Relaxed structures from a DFT study of an O vacancy near the interface of SiO2 on Si3N4

They can include metastable forms and reference structures, such as a clean host or a free molecule. Learned potentials proposed many of the starting structures, and made any amorphous part.

A periodic cell (H11N81O74Si97, charge +2), relaxed in r2SCAN:
263
Lattice="11.3 0 0 0 11.3 0 0.0291 0.0511 25.4063" pbc="T T T"
O 6.304 10.225 0.104
Si 7.046 8.816 0.235
O 9.011 5.929 0.28
N 1.862 6.462 0.258
O 8.572 9.102 0.293
Si 3.234 9.715 0.296
O 10.685 10.666 0.31
Si 5.281 7.267 0.371
N 10.763 7.863 0.381
Si 9.609 2.228 0.643
O 5.031 5.746 0.666
N 1.703 9.233 0.847
O 11.078 2.902 0.879
N 4.178 8.382 0.949
Si 1.12 1.931 0.995
Si 6.225 4.639 1
N 3.785 11.14 1.076
Si 3.517 3.81 1.234
N 8.302 3.091 1.29
Si 5.508 10.97 1.27
O 2.55 2.532 1.427
Si 10.019 6.62 1.351
N 6.293 1.064 1.611
N 5.107 3.447 1.636
N 6.495 7.866 1.711
N 9.266 0.843 1.79
N 11.247 5.52 1.933
Si 10.656 11.145 1.903
Si 1.577 6.149 1.954
Si 7.797 1.589 2.096
N 0.71 0.882 2.24
N 2.747 4.933 2.259
N 7.116 5.243 2.365
Si 5.006 8.54 2.523
Si 1.328 9.191 2.554
Si 5.534 2.157 2.728
Si 8.068 3.885 2.815
N 9.128 7.112 2.823
N 11.003 9.752 2.824
N 5.273 10.156 2.825
Si 7.384 6.853 2.934
H 10.28 9.052 2.948
Si 3.755 11.067 2.883
N 1.533 7.54 3.044
N 7.085 2.557 3.418
Si 11.011 4.621 3.413
N 2.411 10.181 3.488
N 4.286 1.309 3.601
H 3.491 7.146 3.554
N 0.917 3.429 3.68
N 9.529 3.849 3.72
Si 0.725 1.702 3.84
Si 2.422 4.241 3.816
N 4.387 7.559 3.756
H 9.748 1.907 4.129
N 10.475 1.277 4.43
Si 9.66 6.74 4.486
N 6.808 7.379 4.518
N 11.167 6.016 4.572
N 2.439 5.671 4.682
Si 1.357 6.915 4.725
N 1.976 1.138 4.895
N 3.455 3.531 4.969
N 8.431 5.568 5.027
Si 3.531 1.871 5.121
Si 1.908 10.708 5.101
H 7.439 2.475 5.216
Si 5.248 7.205 5.2
Si 9.048 4.052 5.461
N 0.339 10.399 5.648
Si 10.292 0.302 5.774
N 9.268 7.789 5.795
Si 7.794 6.854 5.884
N 8.098 2.731 5.957
Si 3.311 4.993 5.95
N 4.877 5.659 6.009
N 1.871 7.691 6.196
N 3.099 10.134 6.215
N 8.928 10.675 6.257
H 10.802 5.119 6.437
H 5.571 10.68 6.385
N 5.092 8.278 6.567
N 4.194 1.533 6.671
N 10.139 4.396 6.685
Si 3.374 8.522 6.807
Si 9.312 9.081 6.883
Si 4.307 11.127 6.961
N 10.756 0.848 7.293
N 2.283 5.165 7.348
Si 5.81 5.258 7.429
N 7.022 6.546 7.355
Si 0.373 10.633 7.369
Si 7.492 2.483 7.554
N 6.081 3.535 7.631
Si 1.835 6.788 7.747
N 7.724 9.148 7.735
Si 8.004 10.893 7.753
N 6.817 0.864 7.905
Si 6.359 8.128 7.872
N 10.777 9.272 7.928
N 1.649 0.203 8.13
Si 4.692 2.548 8.092
N 0.592 3.161 8.234
Si 10.26 3.806 8.259
N 3.181 7.679 8.318
Si 0.546 1.494 8.403
N 8.951 2.706 8.499
Si 1.966 4.059 8.624
N 4.235 10.834 8.681
N 4.924 5.541 8.841
N 3.277 3.084 8.871
N 0.583 6.943 8.931
Si 5.682 0.362 9.236
N 8.903 11.162 9.187
Si 0.241 8.601 9.304
Si 2.606 10.961 9.433
Si 4.315 7.01 9.453
N 5.641 8.135 9.468
Si 9.421 1.463 9.602
N 10.228 4.853 9.609
H 5.285 4.974 9.602
N 5.113 1.854 9.7
N 1.698 9.542 9.86
N 11.108 1.277 9.965
N 1.723 4.831 10.154
H 9.405 4.777 10.191
Si 0.255 5.736 10.217
N 6.489 10.635 10.287
Si 3.582 2.293 10.42
N 2.429 0.988 10.658
Si 8.073 11.168 10.684
N 10.904 8.682 10.89
Si 5.882 9.133 10.857
N 8.448 1.574 10.986
N 3.875 6.492 11.038
H 8.798 7.04 11.049
Si 0.659 0.864 11.38
Si 2.937 5.018 11.356
Si 1.179 9.211 11.469
N 3.687 3.476 11.707
N 11.174 6.252 11.845
Si 9.971 7.538 11.779
O 7.057 8.735 11.938
N 4.475 9.177 11.909
N 8.72 10.75 12.239
Si 3.772 7.64 12.329
N 0.958 10.679 12.275
N 2.041 8.01 12.398
Si 9.092 1.167 12.503
N 10.793 1.6 12.598
O 2.236 5.408 12.78
Si 1.159 6.611 12.944
O 5.619 4.746 12.956
Si 7.449 9.935 13.015
N 6.101 11.063 13.032
Si 4.544 3.537 13.259
N 9.613 8.155 13.336
Si 4.616 10.255 13.316
H 10.196 8.961 13.548
O 3.27 11.145 13.516
O 5.422 2.239 13.583
O 8.057 1.632 13.688
N 4.65 7.057 13.773
Si 1.711 10.757 13.805
Si 6.519 1.146 13.962
Si 6.001 5.961 13.955
O 7.454 6.744 13.954
Si 0.123 1.896 14.14
O 1.212 3.081 14.182
O 0.845 6.882 14.524
Si 8.417 7.946 14.547
O 0.916 0.567 14.635
O 3.617 3.738 14.619
O 1.538 9.43 14.679
N 7.572 9.447 14.665
N 4.843 9.556 14.901
O 10.272 2.211 15.21
Si 4.512 7.93 15.265
Si 2.26 3.293 15.414
O 6.144 5.162 15.377
O 6.393 0.538 15.478
Si 1.532 8.028 15.466
Si 6.28 10.198 15.636
O 3.046 7.638 15.868
O 9.137 7.798 15.988
O 2.422 1.882 16.26
O 1.547 4.377 16.445
O 5.631 7.419 16.359
Si 10.239 2.024 16.808
O 10.523 5.805 16.823
Si 6.329 5.99 16.752
O 0.792 8.262 16.88
O 8.728 1.629 17.161
Si 9.319 6.795 17.237
O 6.127 9.975 17.249
O 0.067 0.973 17.282
O 7.844 6.105 17.33
Si 1.676 0.918 17.386
Si 0.235 4.68 17.385
O 1.957 10.594 17.515
O 10.609 3.382 17.573
O 5.516 5.192 17.868
Si 1.19 9.27 18.095
O 4.678 2.848 18.456
Si 7.962 1.802 18.559
Si 5.807 10.789 18.613
O 6.825 0.709 18.71
O 7.277 3.267 18.719
O 9.687 7.487 18.682
O 4.363 0.201 18.794
O 2.243 1.609 18.752
Si 5.808 3.949 18.836
O 11.073 9.715 18.761
O 0.64 5.129 18.883
Si 3.806 1.679 19.162
O 2.051 8.39 19.196
Si 9.973 8.83 19.555
O 9.056 1.43 19.693
O 8.54 9.532 19.805
O 5.995 9.827 19.92
O 3.796 6.544 20.242
O 5.699 4.625 20.315
Si 0.703 4.976 20.477
Si 2.464 7.465 20.466
O 3.876 2.13 20.727
O 1.764 3.793 20.788
Si 7.322 9.812 20.841
O 1.284 6.431 20.971
O 10.603 8.744 21.078
Si 8.901 0.957 21.225
O 10.606 4.522 21.244
Si 4.754 5.609 21.169
O 7.611 11.286 21.503
Si 3.063 3.239 21.558
O 10.179 0.057 21.655
O 2.88 8.465 21.7
O 8.813 2.406 21.978
O 7.193 8.676 22.013
O 3.858 4.574 22.071
Si 10.809 9.962 22.146
O 5.588 6.546 22.198
Si 9.97 3.484 22.349
O 1.09 10.284 22.422
O 11.162 2.46 22.782
O 2.586 2.435 22.87
Si 6.777 7.381 22.893
Si 2.2 9.226 22.932
O 8.053 6.414 23.187
O 10.098 9.459 23.529
Si 1.197 2.606 23.613
O 9.394 4.285 23.651
O 1.326 8.105 23.738
O 1.043 4.286 23.98
O 3.257 9.788 24.057
Si 8.373 5.32 24.351
N 6.314 7.828 24.512
H 9.471 1.809 24.677
O 1.295 1.569 24.844
Si 2.08 5.145 24.773
O 6.984 4.671 24.934
O 3.363 4.277 25.056
Si 10.084 9.357 25.127
Si 1.103 7.996 25.32

A periodic cell (H11N81O74Si97, charge +2), relaxed in r2SCAN:
263
Lattice="11.3 0 0 0 11.3 0 0.0291 0.0511 25.4063" pbc="T T T"
O 6.293 10.108 0.122
Si 6.832 8.575 0.209
N 1.836 6.486 0.336
Si 3.211 9.725 0.288
O 10.466 10.545 0.305
O 8.975 5.884 0.38
N 10.716 7.843 0.405
Si 9.65 2.248 0.656
N 4.17 8.351 0.813
O 4.995 5.939 0.866
N 1.667 9.267 0.859
Si 1.162 2.032 1.044
O 11.084 2.957 0.954
Si 6.113 4.79 1.09
N 3.78 11.133 1.086
N 8.301 3.074 1.248
Si 3.494 3.823 1.322
Si 5.512 10.89 1.262
Si 10.017 6.598 1.383
N 6.266 1.016 1.602
O 2.562 2.542 1.689
N 5.096 3.499 1.747
N 9.281 0.863 1.821
N 6.629 7.951 1.832
Si 10.629 11.105 1.844
Si 1.552 6.133 1.945
Si 7.78 1.57 2.033
N 11.224 5.513 1.986
N 0.678 0.877 2.195
N 2.733 4.963 2.336
N 7.116 5.255 2.44
Si 5.021 8.388 2.362
Si 1.312 9.184 2.559
Si 5.531 2.135 2.721
Si 8.044 3.859 2.753
N 10.989 9.765 2.845
N 5.203 10.031 2.787
Si 7.408 6.896 2.923
N 9.157 7.074 2.913
H 10.277 9.044 2.917
Si 3.762 11.011 2.877
N 1.496 7.539 3.067
N 7.103 2.515 3.392
Si 10.992 4.619 3.427
H 3.678 6.814 3.456
N 2.388 10.175 3.502
N 4.318 1.246 3.637
N 0.88 3.427 3.741
N 9.486 3.871 3.706
N 4.424 7.453 3.694
Si 0.71 1.693 3.805
Si 2.392 4.236 3.84
H 9.687 1.618 3.897
N 10.466 1.301 4.45
Si 9.691 6.733 4.546
N 11.183 5.992 4.642
N 6.86 7.253 4.604
N 2.432 5.66 4.735
Si 1.366 6.918 4.707
N 1.952 1.137 4.895
N 3.435 3.51 4.995
Si 3.527 1.845 5.098
Si 1.895 10.709 5.078
H 7.41 2.405 5.187
Si 5.248 7.139 5.16
N 8.537 5.529 5.261
Si 9.054 3.917 5.405
N 0.331 10.392 5.664
Si 10.286 0.296 5.758
N 8.052 2.666 5.95
N 9.273 7.793 5.854
Si 3.303 4.962 5.965
N 4.868 5.639 6.046
Si 7.821 6.837 5.987
N 1.856 7.7 6.204
N 3.081 10.141 6.226
H 10.93 4.892 6.287
N 8.921 10.686 6.279
H 5.555 10.631 6.442
N 10.234 4.217 6.6
N 5.07 8.228 6.552
N 4.183 1.52 6.681
Si 3.347 8.525 6.778
Si 9.306 9.095 6.909
Si 4.285 11.122 6.977
N 10.755 0.863 7.277
N 2.269 5.168 7.372
N 7.009 6.545 7.439
Si 0.375 10.639 7.364
Si 7.453 2.477 7.546
Si 5.795 5.255 7.467
N 6.056 3.532 7.652
Si 1.819 6.798 7.734
N 7.704 9.159 7.755
Si 7.983 10.899 7.759
N 6.796 0.863 7.925
Si 6.346 8.129 7.897
N 10.762 9.305 7.957
Si 4.66 2.539 8.09
N 1.632 0.211 8.152
N 0.553 3.176 8.27
Si 10.221 3.814 8.252
N 3.174 7.695 8.317
Si 0.523 1.49 8.403
N 8.912 2.729 8.499
Si 1.955 4.079 8.643
N 4.214 10.837 8.702
N 3.242 3.076 8.876
N 4.892 5.539 8.868
N 0.583 6.961 8.933
N 8.883 11.191 9.197
Si 5.657 0.368 9.253
Si 0.237 8.614 9.309
Si 2.598 10.974 9.447
Si 4.295 7.017 9.466
N 5.615 8.148 9.483
Si 9.388 1.497 9.613
N 10.189 4.905 9.558
H 5.236 4.97 9.636
N 5.085 1.86 9.709
N 1.701 9.541 9.866
N 11.086 1.298 9.963
H 9.334 4.898 10.098
N 1.683 4.828 10.169
Si 0.231 5.76 10.208
N 6.475 10.646 10.294
Si 3.561 2.304 10.434
N 2.403 1.001 10.672
Si 8.05 11.189 10.701
N 10.9 8.698 10.892
Si 5.862 9.149 10.871
N 8.426 1.597 10.998
N 3.834 6.503 11.041
H 8.781 7.079 11.034
Si 0.642 0.876 11.395
Si 2.906 5.024 11.371
Si 1.173 9.216 11.48
N 3.662 3.487 11.712
N 11.147 6.27 11.832
Si 9.95 7.564 11.779
O 7.044 8.755 11.94
N 4.453 9.192 11.914
N 8.704 10.77 12.245
Si 3.756 7.651 12.335
N 0.949 10.687 12.274
N 2.022 8.013 12.4
Si 9.076 1.187 12.518
N 10.781 1.617 12.595
O 2.2 5.413 12.787
O 5.6 4.763 12.917
Si 1.13 6.62 12.95
Si 7.432 9.952 13.026
N 6.084 11.08 13.033
Si 4.534 3.557 13.267
N 9.605 8.184 13.329
Si 4.604 10.266 13.331
O 3.254 11.151 13.521
O 5.411 2.257 13.585
H 10.202 8.975 13.555
O 8.039 1.647 13.695
N 4.648 7.068 13.753
Si 1.697 10.761 13.817
Si 6.009 5.977 13.914
O 7.454 6.773 13.889
Si 6.5 1.158 13.976
Si 0.115 1.911 14.145
O 1.217 3.081 14.169
O 0.814 6.894 14.521
Si 8.407 7.955 14.539
O 0.887 0.568 14.627
O 3.606 3.768 14.617
O 1.522 9.425 14.67
N 7.56 9.457 14.667
N 4.839 9.559 14.905
O 10.259 2.224 15.203
O 6.191 5.168 15.315
Si 4.51 7.928 15.255
Si 2.253 3.299 15.42
O 6.374 0.541 15.484
Si 1.52 8.027 15.473
Si 6.274 10.201 15.661
O 3.04 7.624 15.834
O 9.126 7.783 15.967
O 2.433 1.873 16.226
O 5.64 7.411 16.321
O 1.522 4.364 16.448
Si 6.336 5.976 16.71
Si 10.237 2.013 16.806
O 10.509 5.8 16.807
O 0.804 8.254 16.888
O 8.748 1.553 17.154
Si 9.311 6.792 17.232
O 0.087 0.983 17.252
O 7.833 6.103 17.318
O 6.142 9.964 17.265
Si 1.692 0.914 17.367
Si 0.209 4.676 17.402
O 1.965 10.59 17.471
O 10.574 3.38 17.564
O 5.474 5.144 17.749
Si 1.201 9.282 18.098
O 4.693 2.794 18.342
Si 7.977 1.791 18.547
O 7.286 3.259 18.589
Si 5.826 10.78 18.642
O 6.837 0.706 18.718
O 2.262 1.599 18.724
Si 5.806 3.909 18.724
O 9.675 7.508 18.653
O 11.071 9.73 18.722
O 4.37 0.172 18.774
O 0.597 5.133 18.889
Si 3.829 1.664 19.121
O 2.08 8.438 19.199
Si 9.975 8.848 19.534
O 9.061 1.497 19.704
O 8.552 9.561 19.792
O 6.025 9.851 19.96
O 3.828 6.568 20.147
O 5.723 4.608 20.177
Si 0.732 4.997 20.491
Si 2.506 7.48 20.452
O 3.936 2.159 20.656
O 1.823 3.823 20.722
O 1.319 6.46 20.929
Si 7.366 9.849 20.874
Si 4.817 5.624 21.039
O 10.627 8.734 21.031
Si 8.987 0.991 21.238
O 10.643 4.578 21.284
Si 3.13 3.274 21.496
O 7.684 11.328 21.51
O 10.259 0.06 21.606
O 2.926 8.43 21.721
O 8.997 2.404 22.038
O 3.958 4.6 21.97
O 5.734 6.553 21.972
O 7.246 8.722 22.042
Si 10.85 9.946 22.109
O 1.129 10.245 22.36
Si 10.048 3.575 22.451
O 2.683 2.485 22.81
Si 6.767 7.4 22.864
Si 2.21 9.2 22.936
O 11.31 2.762 23.03
O 8.047 6.488 23.289
O 10.142 9.424 23.47
Si 1.449 3.006 23.678
O 9.308 4.33 23.696
O 1.545 4.686 23.756
O 1.332 8.107 23.773
O 3.234 9.821 24.051
Si 8.303 5.356 24.43
N 6.029 7.731 24.387
Si 2.69 5.574 24.556
H 9.584 1.787 24.7
O 1.529 1.927 24.9
O 6.889 4.764 25.028
Si 9.928 9.228 25.046
Si 4.597 7.087 25.119
O 3.43 4.248 25.181
O 8.41 8.814 25.303
Si 1.074 7.978 25.357

A periodic cell (H11N81O74Si97, charge +1, net moment 1 μB), relaxed in r2SCAN:
263
Lattice="11.3 0 0 0 11.3 0 0.0291 0.0511 25.4063" pbc="T T T"
O 6.313 10.242 0.115
Si 7.046 8.826 0.236
O 8.995 5.944 0.293
N 1.88 6.463 0.256
O 8.573 9.095 0.261
Si 3.216 9.735 0.302
O 10.675 10.67 0.324
Si 5.259 7.293 0.357
N 10.768 7.869 0.393
Si 9.602 2.216 0.655
O 5.03 5.786 0.699
O 11.057 2.891 0.907
N 1.695 9.249 0.854
Si 1.116 1.943 1.003
Si 6.191 4.655 1.01
N 4.184 8.419 0.95
N 3.78 11.155 1.083
Si 3.478 3.836 1.18
N 8.297 3.085 1.293
Si 5.501 10.982 1.274
O 2.54 2.542 1.444
Si 10.026 6.622 1.351
N 6.277 1.081 1.61
N 5.077 3.468 1.64
N 6.499 7.888 1.712
N 9.251 0.833 1.812
N 11.232 5.518 1.94
Si 1.578 6.123 1.895
Si 10.654 11.145 1.914
Si 7.783 1.591 2.104
N 0.703 0.888 2.254
N 2.753 4.937 2.267
N 7.11 5.249 2.368
Si 5.008 8.556 2.519
Si 1.325 9.181 2.553
Si 5.512 2.183 2.716
Si 8.06 3.888 2.807
N 9.124 7.116 2.83
N 11.002 9.754 2.841
N 5.27 10.171 2.834
Si 7.382 6.862 2.923
H 10.28 9.048 2.939
Si 3.747 11.077 2.883
N 1.527 7.53 3.036
N 7.068 2.568 3.421
Si 11.009 4.622 3.406
H 3.483 7.165 3.531
N 2.408 10.182 3.493
N 4.278 1.317 3.605
N 0.915 3.436 3.696
N 9.521 3.851 3.719
N 4.382 7.57 3.749
Si 0.723 1.713 3.84
Si 2.428 4.25 3.801
H 9.74 1.9 4.117
N 10.474 1.294 4.446
Si 9.657 6.738 4.483
N 6.803 7.376 4.519
N 11.161 6.014 4.583
N 2.434 5.671 4.691
Si 1.353 6.915 4.701
N 1.969 1.142 4.907
N 3.451 3.534 4.974
N 8.43 5.566 5.042
Si 3.524 1.876 5.116
Si 1.902 10.713 5.095
H 7.428 2.482 5.21
Si 5.239 7.205 5.188
Si 9.047 4.046 5.45
N 0.334 10.404 5.655
Si 10.289 0.309 5.775
N 9.26 7.792 5.796
Si 3.304 4.991 5.945
Si 7.788 6.853 5.881
N 8.088 2.731 5.956
N 4.87 5.663 6.011
N 1.866 7.691 6.191
N 3.088 10.138 6.222
N 8.925 10.68 6.261
H 10.825 5.08 6.407
H 5.564 10.681 6.393
N 5.084 8.279 6.563
N 4.188 1.535 6.676
N 10.15 4.373 6.671
Si 3.365 8.522 6.797
Si 9.305 9.082 6.878
Si 4.297 11.129 6.961
N 10.748 0.847 7.303
N 2.281 5.165 7.353
Si 5.804 5.262 7.424
N 7.016 6.55 7.358
Si 0.369 10.634 7.37
Si 7.487 2.487 7.548
N 6.076 3.538 7.636
Si 1.83 6.789 7.735
N 7.716 9.153 7.737
Si 7.999 10.894 7.751
N 6.814 0.866 7.908
Si 6.35 8.131 7.862
N 10.771 9.274 7.932
N 1.644 0.203 8.137
Si 4.686 2.549 8.088
N 0.59 3.159 8.244
Si 10.258 3.804 8.249
N 3.174 7.682 8.316
Si 0.542 1.493 8.405
N 8.944 2.71 8.501
Si 1.964 4.06 8.624
N 4.231 10.836 8.684
N 4.92 5.543 8.84
N 3.274 3.085 8.876
N 0.584 6.943 8.932
Si 5.678 0.365 9.234
N 8.896 11.164 9.189
Si 0.24 8.6 9.3
Si 4.307 7.012 9.444
Si 2.605 10.96 9.432
N 5.633 8.138 9.465
Si 9.417 1.465 9.598
N 10.225 4.855 9.601
H 5.285 4.979 9.601
N 5.11 1.856 9.702
N 1.698 9.54 9.863
N 11.103 1.276 9.969
N 1.718 4.828 10.157
H 9.398 4.784 10.177
Si 0.253 5.736 10.211
N 6.483 10.639 10.291
Si 3.579 2.292 10.419
N 2.427 0.986 10.664
Si 8.067 11.172 10.682
N 10.903 8.68 10.889
Si 5.878 9.134 10.851
N 8.446 1.576 10.988
N 3.87 6.492 11.034
H 8.796 7.04 11.05
Si 0.658 0.861 11.379
Si 2.933 5.017 11.353
Si 1.177 9.208 11.467
N 3.682 3.474 11.71
N 11.172 6.249 11.843
Si 9.972 7.536 11.776
O 7.053 8.735 11.934
N 4.473 9.175 11.909
N 8.715 10.75 12.238
Si 3.77 7.638 12.323
N 0.955 10.674 12.277
N 2.039 8.009 12.401
Si 9.089 1.166 12.502
N 10.791 1.596 12.601
O 2.236 5.408 12.781
O 5.617 4.74 12.948
Si 1.156 6.609 12.943
Si 7.446 9.933 13.012
N 6.097 11.061 13.034
Si 4.539 3.535 13.259
N 9.617 8.155 13.334
Si 4.614 10.248 13.316
H 10.194 8.966 13.54
O 3.267 11.135 13.522
O 5.419 2.238 13.588
O 8.053 1.63 13.688
N 4.654 7.053 13.765
Si 1.706 10.748 13.806
Si 6.007 5.959 13.942
O 7.459 6.744 13.934
Si 6.516 1.142 13.963
Si 0.122 1.889 14.141
O 1.212 3.074 14.185
O 0.842 6.877 14.524
Si 8.42 7.941 14.543
O 0.914 0.561 14.634
O 3.614 3.736 14.622
O 1.53 9.423 14.684
N 7.574 9.442 14.662
N 4.846 9.548 14.9
O 10.269 2.2 15.21
Si 4.516 7.921 15.259
Si 2.258 3.284 15.42
O 6.165 5.157 15.359
O 6.391 0.532 15.479
Si 1.531 8.019 15.47
Si 6.282 10.191 15.637
O 3.049 7.628 15.856
O 9.134 7.778 15.985
O 2.426 1.869 16.256
O 5.633 7.407 16.349
O 1.54 4.362 16.452
Si 6.33 5.976 16.742
Si 10.24 2.006 16.808
O 10.521 5.792 16.837
O 0.805 8.245 16.889
O 8.732 1.598 17.156
Si 9.316 6.786 17.246
O 6.137 9.963 17.248
O 0.073 0.96 17.274
O 7.838 6.098 17.336
Si 1.682 0.901 17.385
Si 0.231 4.665 17.403
O 1.961 10.577 17.512
O 10.599 3.367 17.57
O 5.496 5.161 17.826
Si 1.203 9.252 18.11
O 4.672 2.84 18.488
Si 7.963 1.794 18.552
Si 5.812 10.78 18.614
O 6.823 0.705 18.703
O 2.244 1.593 18.747
O 7.277 3.261 18.675
O 9.683 7.486 18.682
O 4.364 0.185 18.773
Si 5.812 3.945 18.826
O 11.083 9.699 18.762
O 0.635 5.097 18.899
Si 3.804 1.656 19.176
O 2.071 8.38 19.206
Si 9.977 8.826 19.565
O 9.051 1.442 19.692
O 8.543 9.532 19.796
O 6.004 9.828 19.924
O 5.758 4.663 20.28
O 3.798 6.523 20.261
Si 0.721 4.958 20.5
Si 2.473 7.454 20.491
O 3.863 2.06 20.744
O 1.803 3.792 20.788
Si 7.334 9.814 20.847
O 1.277 6.43 20.96
O 10.6 8.742 21.084
Si 8.918 0.966 21.229
Si 4.78 5.59 21.17
O 10.627 4.512 21.267
O 7.625 11.291 21.498
O 10.195 0.057 21.626
Si 3.076 3.194 21.579
O 2.88 8.458 21.718
O 8.844 2.405 21.988
O 3.946 4.492 22.035
O 7.201 8.675 22.011
Si 10.825 9.97 22.147
O 5.605 6.541 22.19
Si 10.002 3.481 22.393
O 1.107 10.295 22.383
O 11.189 2.474 22.834
O 2.582 2.419 22.89
Si 6.779 7.383 22.901
Si 2.193 9.233 22.944
O 8.053 6.422 23.203
O 10.104 9.491 23.528
Si 1.222 2.673 23.69
O 9.377 4.285 23.667
O 1.275 8.166 23.752
O 1.1 4.269 24.108
O 3.254 9.802 24.061
Si 2.297 5.339 24.436
Si 8.363 5.323 24.37
N 6.299 7.85 24.504
H 9.461 1.79 24.692
O 1.294 1.556 24.866
O 6.968 4.685 24.95
O 3.412 4.306 25.038
Si 10.099 9.354 25.128
Si 1.125 7.969 25.338
